Relaxed point defects in Y10Rh3Pd27 (I4)

Each is one defect in a periodic cell, named by the atoms that it adds and removes. Nearby atoms may have rearranged, and its site needn't be the most stable one. Unless it was free, the lattice is the bulk crystal's, which may come from another functional.

One interstitial C atom (CPd54Rh6Y20, net moment 2.2 μB), relaxed in r2SCAN with the lattice free:
81
Lattice="-6.4603 -6.4603 8.2124 -6.4603 6.4603 -8.2124 0 -25.8412 16.4247" pbc="T T T"
Pd -5.793 1.933 -4.093
Y -10.315 1.295 -2.05
Y -6.446 0.004 -2.047
Pd -3.849 1.295 -2.045
Pd -5.802 -4.52 -0.004
Pd -9.693 -3.22 0.002
Pd -3.21 -3.209 0.002
Pd -7.095 -1.931 0.002
Rh -10.972 -0.644 0.016
Pd -4.495 -0.641 0.003
Pd -6.446 -6.456 2.053
Pd -10.32 -5.174 2.051
Y -3.86 -5.158 2.054
Y -7.744 -3.87 2.054
Pd -1.275 -3.865 2.055
Y -11.614 -2.582 2.061
Pd -5.164 -2.582 2.051
Pd -5.795 -10.983 4.103
Pd -9.671 -9.684 4.111
Pd -3.218 -9.681 4.111
Pd -7.093 -8.401 4.099
Pd -10.974 -7.107 4.103
Pd -4.501 -7.103 4.099
Pd -8.391 -5.809 4.099
Pd -1.919 -5.805 4.103
Pd -5.799 -4.511 4.099
Pd -6.446 -6.456 6.091
Y -6.446 -12.916 6.166
Y -10.346 -11.63 6.16
Pd -3.862 -11.632 6.164
Y -1.272 -10.356 6.16
Pd -7.737 -10.319 6.168
Pd -11.622 -9.04 6.164
Y -5.155 -9.048 6.162
Y -9.038 -7.747 6.162
Pd -2.583 -7.747 6.168
Rh -5.798 -17.442 8.228
Pd -9.66 -16.153 8.214
Pd -7.092 -14.867 8.216
Pd -10.97 -13.561 8.208
Pd -4.511 -13.565 8.214
Pd -8.382 -12.267 8.214
Pd -1.922 -12.272 8.208
Pd -5.8 -10.965 8.216
Rh -7.094 -8.391 8.228
C -6.446 -19.377 8.34
Pd -10.315 -18.087 10.267
Y -3.86 -18.085 10.273
Y -7.738 -16.79 10.273
Pd -1.268 -16.79 10.263
Y -11.608 -15.502 10.266
Pd -5.157 -15.507 10.267
Pd -9.032 -14.198 10.263
Y -2.572 -14.214 10.266
Y -6.446 -12.916 10.267
Rh -6.446 -19.377 10.354
Pd -9.681 -22.609 12.323
Pd -7.095 -21.329 12.32
Pd -10.978 -20.03 12.331
Pd -4.493 -20.025 12.32
Pd -8.399 -18.728 12.32
Pd -1.914 -18.723 12.331
Pd -5.798 -17.424 12.32
Pd -7.1 -14.845 12.331
Pd -7.73 -23.253 14.376
Y -1.277 -23.245 14.375
Pd -11.616 -21.973 14.38
Y -5.16 -21.937 14.372
Y -9.007 -20.663 14.372
Pd -2.57 -20.661 14.376
Rh -6.446 -19.377 14.354
Pd -8.397 -25.191 16.428
Rh -1.92 -25.188 16.44
Pd -5.797 -23.901 16.427
Pd -9.683 -22.623 16.426
Pd -7.09 -21.313 16.42
Pd -9.037 -27.126 18.479
Y -2.572 -27.129 18.486
Y -6.446 -25.837 18.479
Pd -9.674 -29.072 20.536
Pd -7.098 -27.77 20.528
